Relaxed structures: Cu(001) on N-ended TaN(0001) (tungsten carbide structure)

The metal film is strained to fit the substrate, and the learned potential PET-MAD placed it. DFT then relaxed the substrate's upper half and the film's two nearest planes, with the rest of the film rigid.

The substrate's slab alone (21 N and 21 Ta atoms), relaxed in r2SCAN+rVV10:
42
Lattice="-4.3947 2.5373 0 -2.9299 -10.1492 0 0 0 25.0862" pbc="T T F"
Ta -4.39 -7.615 5.5
Ta -5.855 -5.078 5.5
Ta -2.925 -5.078 5.5
Ta -4.39 -2.54 5.5
Ta -1.46 -2.54 5.5
Ta -2.925 -0.003 5.5
Ta -4.39 2.534 5.5
N -2.93 -8.457 6.962
N -4.395 -5.92 6.962
N -5.86 -3.382 6.962
N -2.93 -3.382 6.962
N -4.395 -0.845 6.962
N -1.465 -0.845 6.962
N -2.93 1.692 6.962
Ta -4.395 -7.612 8.377
Ta -5.86 -5.075 8.377
Ta -2.93 -5.075 8.377
Ta -4.395 -2.537 8.377
Ta -1.465 -2.537 8.377
Ta -2.93 0 8.377
Ta 0 0 8.377
N -2.93 -8.457 9.773
N -4.395 -5.92 9.773
N -5.86 -3.383 9.773
N -2.93 -3.383 9.773
N -4.395 -0.845 9.773
N -1.465 -0.845 9.773
N -2.93 1.692 9.773
Ta -7.321 -7.612 11.346
Ta -4.392 -7.612 11.346
Ta -5.857 -5.075 11.346
Ta -2.927 -5.075 11.346
Ta -4.392 -2.538 11.346
Ta -1.462 -2.538 11.346
Ta -2.927 0 11.346
N -2.926 -8.461 12.383
N -4.391 -5.923 12.383
N -5.856 -3.386 12.383
N -2.926 -3.386 12.383
N -4.391 -0.849 12.383
N -1.461 -0.849 12.383
N -2.926 1.689 12.383

The strained film alone (32 Cu atoms), relaxed in r2SCAN+rVV10:
32
Lattice="-4.3947 2.5373 0 -2.9299 -10.1492 0 0 0 25.0862" pbc="T T F"
Cu -3.39 -7.636 14.658
Cu -5.588 -6.367 14.658
Cu -2.108 -5.415 14.658
Cu -4.306 -4.147 14.658
Cu -3.024 -1.927 14.658
Cu -5.221 -0.658 14.658
Cu -1.742 0.294 14.658
Cu -3.94 1.562 14.658
Cu -2.932 -9.38 16.355
Cu -5.13 -8.111 16.355
Cu -3.848 -5.891 16.355
Cu -6.045 -4.623 16.355
Cu -2.566 -3.671 16.355
Cu -4.763 -2.402 16.355
Cu -1.284 -1.451 16.355
Cu -3.482 -0.182 16.355
Cu -3.389 -7.635 18.116
Cu -5.587 -6.366 18.116
Cu -2.107 -5.415 18.116
Cu -4.305 -4.146 18.116
Cu -3.023 -1.926 18.116
Cu -5.22 -0.658 18.116
Cu -1.741 0.294 18.116
Cu -3.939 1.563 18.116
Cu -2.931 -9.379 19.897
Cu -5.129 -8.111 19.897
Cu -3.847 -5.891 19.897
Cu -6.044 -4.622 19.897
Cu -2.565 -3.671 19.897
Cu -4.762 -2.402 19.897
Cu -1.283 -1.45 19.897
Cu -3.481 -0.182 19.897
